Relaxed structures from a DFT study of an O vacancy in amorphous In-Ga-Zn oxide (In:Ga:Zn = 3:2:1)

They can include metastable forms and reference structures, such as a clean host or a free molecule. Learned potentials proposed many of the starting structures, and made any amorphous part.

A periodic cell (Ga24In36O101Zn12, charge +2), relaxed in r2SCAN:
173
Lattice="13.0773 0 0 0 13.0773 0 0 0 13.0773" pbc="T T T"
In 1.683 0.622 0.03
O 7.302 1.069 0.017
In 1.123 3.863 0.244
O 5.39 6.712 0.472
In 10.596 9.441 0.577
Ga 11.859 1.225 0.69
O 0.926 10.439 0.652
In 8.899 5.184 0.901
O 12.467 8.179 0.88
In 8.738 12.721 0.879
O 2.996 4.781 1.023
O 3.235 8.934 1.164
O 2.861 12.378 1.195
O 1.955 2.211 1.34
O 4.912 1.422 1.409
O 7.736 10.944 1.39
O 0.079 0.16 1.505
Ga 1.234 8.802 1.6
In 6.846 2.313 1.696
Zn 7.756 8.513 1.676
O 5.522 4.032 1.766
O 11.392 2.43 2.03
O 0.353 4.592 2.069
O 10.515 5.756 2.068
O 8.497 3.576 2.206
In 12.441 6.425 2.167
O 7.897 6.596 2.189
O 10.902 10.956 2.151
In 3.684 2.948 2.273
O 1.406 7.066 2.284
In 5.968 5.962 2.413
O 9.65 8.673 2.444
In 12.905 11.362 2.376
Zn 4.287 12.897 2.364
O 6.065 9.194 2.524
O 8.812 0.771 2.562
Ga 2.65 5.747 2.556
Ga 9.736 2.349 2.802
Ga 4.291 8.67 2.768
Zn 1.31 0.811 3.031
Ga 12.646 3.34 3.114
O 4.159 6.811 3.136
O 0.72 9.617 3.207
Ga 6.801 10.829 3.248
O 5.911 12.479 3.29
O 3.197 0.995 3.613
Ga 9.997 10.113 3.58
In 9.702 6.869 3.681
O 6.531 2.307 3.829
O 3.075 4.37 3.877
O 0.695 2.292 4.041
O 8.556 11.163 4.017
O 11.912 6.971 4.188
O 0.651 12.214 4.186
O 3.655 9.494 4.285
Zn 9.275 13.066 4.362
O 11.689 3.998 4.498
O 6.417 5.43 4.507
Ga 6.284 0.667 4.61
O 9.439 2.384 4.595
Zn 1.951 10.554 4.618
In 7.827 3.743 4.687
Zn 12.678 8.728 4.663
O 11.097 0.265 4.804
O 11.017 9.677 5.028
Zn 1.892 3.334 5.122
O 8.985 5.468 5.141
O 8.641 8.113 5.136
O 6.257 10.477 5.137
In 4.481 5.808 5.319
Ga 3.302 0.508 5.374
Ga 7.357 6.865 5.58
Ga 12.606 12.702 5.61
O 7.736 0.139 5.662
O 5.639 7.626 5.719
Ga 4.948 9.339 5.684
In 11.18 2.271 5.776
In 12.081 5.478 5.84
O 2.836 11.893 5.84
O 4.997 0.955 5.878
O 2.745 6.482 6.005
O 0.898 9.503 5.977
Zn 7.768 11.183 6.008
O 2.616 1.819 6.536
O 12.857 1.223 6.578
Zn 1.997 8.022 6.732
In 9.922 8.916 6.746
O 7.991 3.317 6.837
O 0.97 3.806 6.802
O 0.318 6.585 6.91
O 4.844 4.458 6.984
O 10.803 6.876 7.144
O 12.296 11.68 7.145
O 11.09 3.9 7.151
O 9.266 11.007 7.171
In 9.483 5.221 7.297
O 4.01 9.63 7.342
In 7.966 1.251 7.439
Zn 1.853 5.375 7.378
O 7.602 6.18 7.37
O 10.109 1.3 7.491
In 4.468 2.397 7.477
Ga 3.182 11.283 7.515
Ga 1.03 2.095 7.577
Ga 0.211 10.151 7.624
Zn 6.674 4.368 7.682
Ga 12.43 7.389 8.249
O 11.69 9.152 8.171
In 10.608 12.44 8.224
O 6.085 1.377 8.322
O 8.435 8.743 8.314
O 1.109 8.525 8.437
O 6.186 11.15 8.353
O 1.638 11.07 8.584
O 3.781 12.615 8.677
Ga 7.407 7.334 8.863
O 5.574 7.427 8.921
In 10.38 2.712 9.022
O 2.575 6.063 8.979
Ga 5.617 12.794 8.996
O 8.387 12.93 9.04
In 8.208 10.74 9.116
O 3.623 3.242 9.169
In 4.544 5.475 9.223
O 0.992 1.359 9.3
In 5.303 9.437 9.297
O 9.779 4.797 9.408
O 6.373 4.583 9.531
O 12.561 6.586 9.92
O 10.255 11.094 9.869
In 2.076 12.7 9.993
Zn 11.287 9.526 10.095
O 11.189 0.498 10.161
O 12.032 3.177 10.152
In 2.016 9.179 10.165
O 8.694 2.555 10.3
O 7.995 6.767 10.496
O 7.002 9.766 10.585
Ga 12.723 1.51 10.702
In 8.062 4.569 10.733
In 11.424 5.043 10.829
In 1.768 5.589 10.791
O 6.018 13.064 10.755
Ga 3.409 2.662 10.868
O 4.015 9.089 10.932
O 0.025 9.512 10.902
In 7.917 0.805 10.95
O 4.005 5.691 11.314
O 1.93 3.619 11.41
O 2.191 10.994 11.367
Ga 10.527 12.273 11.431
O 3.101 0.848 11.476
O 0.437 12.827 11.512
O 10.773 8.317 11.567
Ga 9.136 7.466 11.691
O 1.859 7.56 11.724
In 12.784 7.602 11.918
O 8.65 12.025 11.88
O 4.878 2.777 11.96
O 9.853 5.72 12.146
Ga 0.257 10.982 12.054
O 13.064 5.45 12.234
In 3.927 7.527 12.377
O 11.47 11.01 12.444
In 5.144 0.659 12.519
O 12.966 2.092 12.55
In 7.073 10.577 12.453
O 7.361 4.49 12.694
In 5.213 4.666 12.762
O 8.56 8.743 12.946
O 10.44 0.475 12.964
O 5.258 11.541 12.964
In 3.359 10.759 13.074

A periodic cell (Ga24In36O101Zn12, charge +2), relaxed in HSE06:
173
Lattice="13.0773 0 0 0 13.0773 0 0 0 13.0773" pbc="T T T"
In 1.681 0.62 0.03
O 7.288 1.094 0.021
In 3.361 10.771 0.002
In 1.11 3.859 0.236
O 5.354 6.715 0.48
In 10.609 9.424 0.583
Ga 11.863 1.214 0.695
O 0.915 10.433 0.665
In 8.904 5.189 0.892
O 12.477 8.157 0.873
In 8.71 12.757 0.864
O 2.968 4.78 1.038
O 3.233 8.953 1.166
O 2.87 12.384 1.178
O 1.949 2.214 1.315
O 4.902 1.443 1.413
O 7.733 10.976 1.363
O 0.084 0.15 1.511
Ga 1.234 8.796 1.609
In 6.826 2.338 1.688
O 5.511 4.045 1.749
Zn 7.756 8.496 1.665
O 11.39 2.408 2.038
O 0.287 4.586 2.019
O 8.51 3.549 2.123
O 10.5 5.783 2.069
In 3.657 2.972 2.238
In 12.431 6.427 2.176
O 7.88 6.58 2.18
O 10.941 10.9 2.163
O 1.4 7.06 2.298
In 5.959 5.956 2.413
O 9.637 8.662 2.449
In 12.917 11.357 2.383
Zn 4.277 12.925 2.373
O 6.069 9.213 2.505
O 8.834 0.754 2.565
Ga 2.663 5.763 2.561
Ga 9.723 2.346 2.784
Ga 4.3 8.679 2.76
Zn 1.295 0.802 3.045
Ga 12.633 3.343 3.103
O 4.171 6.822 3.132
O 0.727 9.617 3.212
Ga 6.802 10.836 3.24
O 5.909 12.482 3.291
O 3.176 0.979 3.621
Ga 9.996 10.095 3.579
In 9.691 6.867 3.682
O 6.577 2.313 3.812
O 3.073 4.373 3.862
O 0.705 2.312 4.011
O 8.56 11.153 4.001
O 11.902 6.975 4.185
O 0.625 12.206 4.201
O 3.67 9.494 4.282
Zn 9.282 13.055 4.346
O 11.732 4.003 4.52
O 6.411 5.428 4.511
Ga 6.294 0.68 4.593
O 9.46 2.433 4.574
Zn 1.955 10.545 4.635
In 7.829 3.74 4.716
Zn 12.667 8.742 4.66
O 11.082 0.282 4.837
O 10.998 9.664 5.037
Zn 1.884 3.329 5.12
O 8.977 5.466 5.14
O 8.646 8.096 5.145
O 6.268 10.466 5.126
In 4.489 5.813 5.336
Ga 3.312 0.501 5.378
O 7.74 0.148 5.648
Ga 7.356 6.86 5.581
Ga 12.59 12.709 5.626
O 5.643 7.624 5.719
Ga 4.956 9.341 5.684
O 5.001 0.994 5.84
In 11.172 2.283 5.782
In 12.067 5.5 5.836
O 2.852 11.888 5.85
O 2.757 6.475 6.021
O 0.891 9.499 5.989
Zn 7.78 11.191 5.987
O 12.857 1.237 6.565
O 2.628 1.787 6.561
Zn 1.977 8.008 6.737
O 7.979 3.299 6.839
O 1.003 3.781 6.818
In 9.917 8.919 6.754
O 0.31 6.568 6.921
O 4.851 4.448 6.981
O 11.072 3.912 7.142
O 10.803 6.885 7.136
O 9.259 11.007 7.178
O 12.286 11.691 7.163
In 9.489 5.239 7.297
O 4.034 9.642 7.343
In 7.963 1.236 7.431
Zn 1.853 5.365 7.387
O 7.614 6.179 7.37
O 10.105 1.304 7.512
In 4.467 2.398 7.474
Ga 3.18 11.276 7.526
Ga 1.037 2.075 7.58
Ga 0.206 10.156 7.631
Zn 6.678 4.373 7.683
O 11.694 9.153 8.177
In 10.595 12.439 8.241
O 6.074 1.352 8.281
Ga 12.432 7.395 8.252
O 8.424 8.751 8.304
O 1.109 8.524 8.448
O 6.182 11.149 8.391
O 1.634 11.068 8.587
O 3.776 12.589 8.705
Ga 7.418 7.334 8.863
O 5.591 7.427 8.932
In 10.36 2.726 9.017
O 2.584 6.025 8.996
Ga 5.607 12.796 9.009
O 8.379 12.934 9.036
In 8.202 10.741 9.115
O 3.664 3.229 9.184
In 4.554 5.472 9.235
O 0.983 1.34 9.305
In 5.316 9.429 9.306
O 9.777 4.795 9.399
O 6.386 4.604 9.531
O 12.526 6.598 9.917
O 10.235 11.086 9.873
In 2.075 12.691 10.009
Zn 11.291 9.531 10.11
O 11.195 0.466 10.175
O 11.998 3.16 10.157
In 2.009 9.176 10.172
O 8.697 2.564 10.315
O 8.036 6.774 10.483
O 7.005 9.783 10.598
Ga 12.71 1.498 10.699
In 8.07 4.579 10.725
O 6.01 0.051 10.753
In 11.43 5.039 10.813
In 1.794 5.583 10.809
In 7.911 0.82 10.937
Ga 3.414 2.66 10.879
O 4.007 9.064 10.902
O 0.033 9.505 10.917
O 4.021 5.697 11.316
O 1.944 3.623 11.421
O 2.201 10.977 11.375
Ga 10.519 12.262 11.442
O 3.099 0.851 11.482
O 0.453 12.808 11.527
O 10.79 8.308 11.58
Ga 9.159 7.458 11.699
O 1.865 7.551 11.72
In 12.792 7.589 11.911
O 8.636 12.062 11.87
O 4.868 2.789 11.985
O 9.872 5.71 12.144
Ga 0.256 10.973 12.068
O 0.003 5.444 12.193
In 3.931 7.533 12.358
In 7.077 10.605 12.448
O 11.46 10.988 12.435
In 5.139 0.672 12.527
O 12.958 2.074 12.542
O 7.36 4.55 12.668
In 5.232 4.681 12.749
O 5.25 11.547 12.92
O 10.448 0.448 12.984
O 8.586 8.732 12.952

A periodic cell (Ga24In36O101Zn12, charge +2), relaxed in r2SCAN:
173
Lattice="13.0773 0 0 0 13.0773 0 0 0 13.0773" pbc="T T T"
In 1.615 0.592 0.093
In 1.083 3.934 0.303
O 5.381 6.718 0.504
In 10.544 9.411 0.577
O 0.921 10.408 0.577
Ga 11.851 1.315 0.698
In 8.797 12.898 0.698
In 8.94 5.131 0.857
O 2.94 4.826 1.043
O 12.567 8.217 0.981
O 3.245 8.925 1.157
O 7.733 11.229 1.185
O 2.845 12.318 1.158
O 1.874 2.224 1.366
Zn 7.66 8.374 1.445
O -0.001 0.168 1.524
O 4.89 1.323 1.539
Ga 1.292 8.745 1.601
In 6.794 2.356 1.696
O 5.407 3.961 1.73
O 11.337 2.444 2.066
O 0.275 4.608 2.12
O 10.469 5.818 2.078
O 7.844 6.558 2.128
O 10.886 10.914 2.105
In 12.397 6.468 2.231
In 12.924 11.265 2.239
In 3.608 2.915 2.272
O 8.453 3.592 2.253
O 1.389 7.05 2.427
O 9.515 8.685 2.401
O 6.132 9.275 2.42
O 8.897 0.725 2.514
In 5.938 5.853 2.464
Zn 4.15 12.822 2.458
Ga 2.658 5.757 2.622
Ga 4.37 8.656 2.722
Ga 9.677 2.364 2.831
Ga 6.878 10.974 2.792
O 4.168 6.83 3.104
Zn 1.079 0.749 3.178
Ga 12.565 3.369 3.156
O 0.843 9.618 3.185
Ga 9.916 10.108 3.522
O 5.715 12.236 3.482
O 3 0.898 3.636
In 9.512 6.828 3.669
O 6.628 2.121 3.819
O 2.977 4.301 3.872
O 8.392 11.087 3.966
O 0.485 12.077 4.122
O 0.456 2.229 4.181
O 11.798 7.097 4.223
O 3.825 9.576 4.229
O 6.162 4.953 4.327
Zn 9.15 0.062 4.358
O 11.589 4.033 4.517
Ga 6.159 0.585 4.641
O 9.398 2.287 4.639
Zn 12.843 8.669 4.613
Zn 2.037 10.535 4.617
In 7.782 3.733 4.753
O 11.228 10.104 4.903
O 10.925 0.111 5.05
Zn 1.786 3.315 5.103
O 8.994 5.44 5.142
O 8.883 8.326 5.146
Ga 12.114 11.854 5.282
Ga 3.155 0.459 5.402
In 4.592 5.589 5.444
O 5.636 7.461 5.501
O 7.615 13.064 5.682
In 11.153 2.267 5.806
Ga 4.814 9.131 5.752
O 4.864 0.931 5.884
In 11.943 5.528 5.868
O 0.998 9.441 5.925
Zn 7.789 11.091 5.944
O 2.907 11.813 5.889
O 2.885 6.449 6.054
Ga 7.31 7.973 6.07
O 6.522 9.704 6.256
O 2.383 1.805 6.476
In 10.27 8.954 6.675
O 0.872 3.86 6.771
O 0.299 6.647 6.82
Zn 2.254 8.061 6.819
O 7.966 3.364 6.879
O 12.497 1.387 7.144
O 10.903 3.99 7.101
O 12.549 11.66 7.06
O 4.812 4.308 7.175
O 10.816 6.947 7.186
O 3.745 9.402 7.245
O 9.12 10.575 7.226
Zn 1.777 5.431 7.291
In 9.285 5.393 7.266
In 7.929 1.195 7.394
O 9.956 1.302 7.615
In 4.154 2.183 7.6
O 7.866 6.983 7.569
Ga 0.479 10.158 7.588
Ga 3.445 11.356 7.597
Ga 0.91 2.232 7.667
Zn 6.525 3.697 8.033
O 11.907 9.225 8.035
In 11.434 12.998 8.239
O 6.076 1.67 8.309
Ga 12.536 7.434 8.252
O 5.132 11.24 8.427
O 1.22 8.526 8.469
O 3.669 0.18 8.57
O 1.843 11.114 8.611
In 10.365 2.912 8.949
O 7.628 12.748 8.884
O 2.419 5.987 8.981
O 5.355 7.357 8.972
Ga 5.587 12.958 9.021
In 4.367 5.329 9.171
Ga 7.052 6.742 9.205
In 8.582 10.879 9.227
O 3.659 3.251 9.316
In 5.244 9.374 9.302
O 1.057 1.515 9.405
O 9.654 4.938 9.363
O 6.52 4.926 9.489
O 10.643 11.597 9.617
O 9.566 9.092 9.836
O 12.133 3.479 9.941
Zn 11.352 9.755 9.904
O 8.519 2.556 10.036
O 12.517 6.714 9.955
In 2.082 12.79 10.002
O 11.294 0.918 10.199
In 2.029 9.201 10.225
O 6.97 9.986 10.314
Ga 12.805 1.931 10.715
O 5.858 0.122 10.809
In 11.366 5.184 10.847
In 1.66 5.617 10.819
O 7.93 6.788 10.795
In 7.772 0.886 10.869
In 8.184 4.509 10.911
O 13.019 9.517 10.876
Ga 3.312 2.66 10.988
O 4.05 9.132 11.07
O 3.949 5.671 11.296
Ga 9.01 8.154 11.289
O 2.164 11.025 11.322
Ga 10.688 12.492 11.333
O 1.818 3.62 11.435
O 3.032 0.856 11.574
O 8.709 12.171 11.6
O 0.377 12.828 11.557
O 1.835 7.614 11.749
In 12.734 7.668 11.989
Ga 0.199 11.005 12.023
O 4.784 2.778 12.068
O 9.916 4.682 12.173
O 10.626 7.845 12.194
O 13.068 5.525 12.26
In 7.028 10.747 12.256
O 11.369 11.009 12.334
In 3.899 7.493 12.405
In 5.048 0.67 12.621
O 12.934 2.21 12.576
O 7.259 4.438 12.771
In 5.153 4.692 12.78
O 8.339 9.087 12.799
O 10.493 0.573 12.87
In 3.352 10.72 13
O 5.24 11.549 12.955
O 7.274 1.152 13.052

A periodic cell (Ga24In36O101Zn12, charge +2), relaxed in HSE06:
173
Lattice="13.0773 0 0 0 13.0773 0 0 0 13.0773" pbc="T T T"
In 1.633 0.579 0.094
In 1.068 3.928 0.288
O 5.365 6.716 0.506
In 10.555 9.409 0.58
O 0.903 10.413 0.589
Ga 11.867 1.306 0.703
In 8.779 12.946 0.692
In 8.948 5.133 0.853
O 2.91 4.839 1.047
O 12.585 8.191 0.967
O 3.242 8.938 1.142
O 2.899 12.317 1.098
O 7.746 11.263 1.181
O 1.882 2.228 1.325
O 0.019 0.161 1.527
O 4.875 1.353 1.548
Zn 7.663 8.367 1.453
Ga 1.29 8.747 1.599
In 6.774 2.373 1.706
O 5.415 3.986 1.711
O 11.342 2.428 2.073
O 0.22 4.606 2.072
O 10.458 5.84 2.079
O 7.832 6.546 2.132
O 10.914 10.869 2.109
In 3.593 2.969 2.197
O 8.463 3.57 2.197
In 12.391 6.473 2.233
In 12.928 11.262 2.244
O 1.384 7.05 2.435
O 9.513 8.678 2.4
O 6.131 9.298 2.397
O 8.936 0.709 2.522
In 5.931 5.854 2.477
Zn 4.139 12.846 2.461
Ga 2.662 5.773 2.627
Ga 4.374 8.67 2.702
Ga 9.674 2.361 2.82
Ga 6.888 10.987 2.779
Ga 12.56 3.374 3.147
O 4.175 6.847 3.082
Zn 1.056 0.725 3.212
O 0.85 9.62 3.181
Ga 9.916 10.096 3.517
O 5.733 12.254 3.462
O 2.965 0.825 3.652
In 9.5 6.823 3.667
O 6.673 2.116 3.814
O 2.965 4.291 3.836
O 8.398 11.078 3.955
O 0.444 12.059 4.132
O 0.467 2.244 4.156
O 11.802 7.097 4.217
O 3.836 9.572 4.215
O 6.143 4.934 4.331
Zn 9.156 0.071 4.362
O 11.629 4.039 4.536
Ga 6.164 0.591 4.632
O 9.415 2.319 4.627
Zn 12.838 8.683 4.598
Zn 2.044 10.515 4.637
In 7.775 3.73 4.775
O 11.212 10.103 4.911
O 10.912 0.117 5.092
Zn 1.797 3.3 5.097
O 8.979 5.437 5.135
O 8.884 8.311 5.147
Ga 12.092 11.852 5.302
Ga 3.166 0.436 5.415
In 4.614 5.592 5.483
O 5.64 7.455 5.51
Ga 4.811 9.124 5.741
O 7.616 13.064 5.677
In 11.143 2.285 5.813
O 4.867 0.947 5.861
In 11.938 5.549 5.862
O 0.983 9.434 5.937
Zn 7.792 11.084 5.925
O 2.918 11.796 5.907
O 2.895 6.433 6.062
Ga 7.31 7.984 6.07
O 6.514 9.705 6.219
O 2.393 1.776 6.489
In 10.271 8.957 6.668
O 0.911 3.832 6.781
O 0.289 6.622 6.848
Zn 2.249 8.053 6.827
O 7.955 3.345 6.878
O 10.889 4.005 7.09
O 12.527 11.661 7.079
O 12.47 1.401 7.154
O 4.81 4.304 7.192
O 10.81 6.959 7.16
O 3.735 9.393 7.216
O 9.089 10.535 7.227
Zn 1.78 5.42 7.302
In 9.288 5.413 7.251
In 7.919 1.176 7.39
O 9.935 1.303 7.645
In 4.15 2.167 7.613
O 7.858 6.978 7.559
Ga 0.472 10.159 7.595
Ga 3.436 11.314 7.61
Ga 0.909 2.206 7.66
Zn 6.521 3.674 8.047
O 11.902 9.223 8.036
O 6.074 1.654 8.284
Ga 12.53 7.441 8.255
In 11.422 13.007 8.251
O 1.216 8.527 8.484
O 5.09 11.208 8.496
O 3.677 0.17 8.573
O 1.831 11.117 8.615
In 10.338 2.93 8.928
O 7.602 12.733 8.882
O 2.432 5.952 8.998
O 5.364 7.373 8.994
Ga 5.576 12.945 9.033
In 4.38 5.318 9.181
Ga 7.056 6.743 9.197
In 8.578 10.875 9.216
O 3.713 3.236 9.339
O 9.649 4.941 9.339
O 1.05 1.497 9.402
In 5.261 9.369 9.38
O 6.527 4.934 9.483
O 10.609 11.6 9.607
O 9.558 9.106 9.849
O 12.091 3.443 9.941
Zn 11.345 9.767 9.911
O 12.461 6.737 9.953
In 2.093 12.789 10.008
O 8.534 2.568 10.07
O 11.313 0.872 10.214
In 2.011 9.195 10.24
O 6.984 10.013 10.336
Ga 12.796 1.908 10.713
O 5.841 0.219 10.798
In 11.384 5.166 10.825
In 1.702 5.611 10.841
O 7.945 6.804 10.774
In 7.759 0.907 10.866
In 8.208 4.538 10.9
O 13.019 9.516 10.891
Ga 3.326 2.661 11.005
O 4.037 9.118 11.099
O 3.969 5.676 11.299
Ga 9.016 8.162 11.296
O 2.175 11.01 11.317
Ga 10.671 12.484 11.339
O 1.831 3.624 11.437
O 3.041 0.858 11.57
O 8.695 12.213 11.61
O 0.415 12.82 11.574
O 1.835 7.602 11.743
In 12.728 7.655 11.976
Ga 0.2 11.004 12.033
O 4.762 2.795 12.121
O 9.925 4.752 12.158
O 0.005 5.52 12.215
O 10.634 7.883 12.2
In 7.069 10.754 12.272
O 11.366 11.007 12.318
In 3.888 7.484 12.419
In 5.044 0.677 12.634
O 12.923 2.207 12.567
O 7.28 4.482 12.741
In 5.198 4.711 12.759
O 8.34 9.087 12.807
O 10.505 0.553 12.892
O 5.266 11.555 12.89
In 3.392 10.716 12.963
O 7.258 1.18 13.067

A periodic cell (Ga24In36O101Zn12), relaxed in r2SCAN:
173
Lattice="13.0773 0 0 0 13.0773 0 0 0 13.0773" pbc="T T T"
In 1.686 0.568 0.019
In 3.435 10.748 0.058
In 1.132 3.851 0.225
O 5.222 11.877 0.184
O 5.425 6.637 0.597
In 10.614 9.403 0.552
O 0.879 10.39 0.624
Ga 11.844 1.2 0.659
O 12.474 8.135 0.845
In 8.661 12.685 0.817
In 8.89 5.193 0.893
O 2.986 4.778 1.053
O 1.978 2.191 1.282
O 3.149 8.896 1.274
O 7.682 10.879 1.333
O 2.738 12.31 1.299
O 4.904 1.467 1.395
O 0.065 0.155 1.479
Zn 7.765 8.483 1.64
Ga 1.216 8.773 1.623
In 6.844 2.308 1.706
O 5.517 4.015 1.809
O 11.374 2.39 2.017
O 0.294 4.544 2.017
O 10.498 5.726 2.075
In 12.419 6.394 2.141
O 10.907 10.927 2.116
O 8.498 3.567 2.189
O 7.91 6.574 2.237
Zn 4.352 12.852 2.222
In 3.665 2.927 2.31
O 1.368 7.024 2.332
In 12.914 11.346 2.325
O 8.787 0.741 2.514
In 5.985 5.925 2.495
O 9.653 8.653 2.458
O 6.062 9.155 2.511
Ga 2.648 5.742 2.589
Ga 9.715 2.319 2.772
Ga 4.283 8.64 2.773
Zn 1.363 0.758 2.993
Ga 12.642 3.289 3.093
O 4.154 6.788 3.187
O 0.679 9.604 3.2
Ga 6.799 10.811 3.199
O 5.939 12.483 3.255
O 3.25 1.008 3.572
Ga 10.015 10.1 3.562
In 9.683 6.862 3.688
O 6.549 2.303 3.839
O 3.054 4.368 3.903
O 0.748 2.271 3.978
O 8.562 11.154 3.968
O 0.629 12.219 4.145
O 11.883 6.952 4.17
O 3.653 9.545 4.218
Zn 9.265 13.051 4.324
O 11.718 3.948 4.5
Ga 6.28 0.653 4.591
O 9.428 2.364 4.569
O 6.422 5.42 4.569
Zn 1.943 10.571 4.591
In 7.838 3.736 4.713
Zn 12.681 8.693 4.675
O 11.081 0.266 4.789
O 11.01 9.658 5.022
Zn 1.858 3.333 5.135
O 6.26 10.48 5.088
O 9.006 5.452 5.171
O 8.627 8.104 5.155
Ga 3.311 0.537 5.337
In 4.459 5.817 5.349
O 7.736 0.129 5.643
Ga 7.336 6.883 5.617
Ga 4.93 9.365 5.622
Ga 12.603 12.709 5.582
O 5.625 7.647 5.706
In 11.15 2.258 5.779
In 12.028 5.467 5.828
O 2.799 11.947 5.802
O 5.007 0.957 5.868
O 0.879 9.534 5.933
O 2.749 6.564 6.02
Zn 7.774 11.164 5.958
O 12.868 1.24 6.539
O 2.619 1.841 6.509
O 7.965 3.307 6.85
O 0.978 3.822 6.822
O 0.287 6.564 6.849
Zn 2.218 8.215 6.752
In 9.925 8.908 6.752
O 4.842 4.449 6.974
O 11.039 3.892 7.142
O 10.792 6.88 7.146
O 3.782 9.593 7.072
O 9.232 10.989 7.147
O 12.253 11.691 7.106
In 9.462 5.262 7.342
In 7.936 1.239 7.431
Zn 1.83 5.453 7.357
O 7.56 6.209 7.408
O 10.088 1.285 7.487
In 4.464 2.39 7.48
Ga 3.162 11.286 7.469
Ga 1.033 2.104 7.569
Ga 0.192 10.164 7.579
Zn 6.657 4.381 7.69
O 11.683 9.161 8.139
Ga 12.502 7.419 8.215
In 10.565 12.41 8.209
O 6.063 1.346 8.335
O 8.46 8.733 8.326
O 1.09 8.541 8.367
O 6.06 11.068 8.383
O 1.591 11.13 8.52
O 3.74 12.669 8.601
Ga 7.357 7.412 8.909
In 10.364 2.707 9.016
O 2.605 6.06 8.976
Ga 5.576 12.743 8.975
O 8.348 12.893 8.998
O 5.542 7.493 9.061
In 8.118 10.71 9.092
O 3.613 3.249 9.152
O 0.982 1.358 9.286
In 4.572 5.534 9.273
O 9.794 4.788 9.42
O 6.364 4.568 9.545
In 5.05 9.467 9.698
O 10.216 11.072 9.841
O 12.637 6.581 9.88
In 2.213 9.249 10.002
In 2.087 12.691 9.976
Zn 11.32 9.548 10.069
O 11.167 0.476 10.154
O 8.645 2.529 10.246
O 12.015 3.161 10.152
O 8.03 6.753 10.484
O 7 9.785 10.604
Ga 12.706 1.482 10.684
In 8.07 4.559 10.731
Ga 3.373 2.682 10.841
In 11.489 5.064 10.809
In 1.839 5.674 10.822
O 0.121 9.533 10.791
O 5.981 12.996 10.751
In 7.899 0.756 10.908
O 1.938 3.678 11.394
O 4.045 5.787 11.376
O 2.279 11.006 11.39
Ga 10.492 12.225 11.417
O 3.085 0.881 11.456
O 10.846 8.266 11.48
O 0.449 12.804 11.482
Ga 9.213 7.418 11.662
O 1.987 7.678 11.694
O 4.862 2.839 11.915
In 12.886 7.672 11.854
O 8.611 12.015 11.851
Ga 0.31 10.945 12.004
O 9.889 5.658 12.128
O 4.809 9.407 12.132
O 0.053 5.513 12.223
O 11.487 10.95 12.371
In 5.155 0.781 12.475
O 12.954 2.076 12.524
In 6.726 10.555 12.485
In 3.978 7.574 12.574
O 7.362 4.496 12.689
In 5.211 4.678 12.81
O 10.431 0.417 12.961
O 8.677 8.608 12.975
O 7.313 1.131 13.053
